Computed properties of CrGe2 (Pnma)

The starting structure is a guess, made by putting other elements into another crystal's structure, and relaxing or resizing it with learned potentials.

The geometry is from PBEsol (420 eV cutoff) under symmetry constraints. Single-point runs followed with the hybrid HSE06. Values from the machine-learned potential PET-OMat-S and r2SCAN follow a separate relaxation.

Computing times, on virtual CPUs of a shared Intel Xeon server
Method | k-points | One run
PBEsol | 5×9×4 | 2.1 min on 1 CPU
r2SCAN | 5×9×4 | 69 s on 1 CPU
HSE06 | 5×9×4 | 2.1 min on 6 CPUs
HSE12 | 5×9×4 | 2.2 min on 6 CPUs
PET-OMat-S | n/a | under 1 s on 1 CPU
PBEsol+DMFT (w2dynamics) | 10×6×4 | not given
One run is the wall time to compute the 12-atom cell from scratch, at fixed geometry with those k-points, plus any analysis of its bands, orbitals and charges, which differs between methods. DMFT's k-points and times are for primitive cells, which can have fewer atoms, and one run covers its bands and all the iterations of its loop.

The properties listed below are for a state with no moment on Cr. HSE06 tends to make a metal's bands too wide and its moments too large, so a GGA is often nearer to measurement. The density of states is a broadened average over interpolated bands, and can be 20% or more from the value at the Fermi level itself.

The crystal is orthorhombic (Pnma). Its primitive cell in POSCAR format:
CrGe2
1.0
6.154 0 0
0 3.3367 0
0 0 8.1668
Cr Ge
4 8
Direct
0.7455 0.25 0.6692
0.2545 0.75 0.3308
0.7545 0.75 0.1692
0.2455 0.25 0.8308
0.8602 0.25 0.9557
0.1398 0.75 0.0443
0.6398 0.75 0.4557
0.3602 0.25 0.5443
0.9465 0.25 0.3594
0.0535 0.75 0.6406
0.5535 0.75 0.8594
0.4465 0.25 0.1406

At 0 K, PBEsol finds no imaginary vibration at the zone centre.

Property | PBEsol | HSE06 | PET-OMat-S | r2SCAN
Formation energy (eV/atom) | −0.071 | n/a | 0.034 | 0.151
Volume per atom (Å³) | 13.97 | n/a | 14.51 | 14.16
Bulk modulus (GPa) | 160 | n/a | 154 | 156
Density of states within 0.4 eV of E_F (states/eV per atom) | 0.33 | 0.09 | n/a | 0.27
Shear modulus (GPa) | 115 | n/a | 98 | 118
Debye temperature from elasticity (K) | 524 | n/a | 489 | 531

It has no band gap in PBEsol, and the states at the Fermi level are mainly Cr d. It has none in HSE06 or HSE12 either. Dynamical mean-field theory (PBEsol+DMFT in w2dynamics; U = 4.5 eV and J = 0.7 eV on Cr d) describes the paramagnet at 600 K. Such results depend on U and J. The paramagnet is a Fermi liquid. It has a mass enhancement of 1.3 and no large unscreened d moment.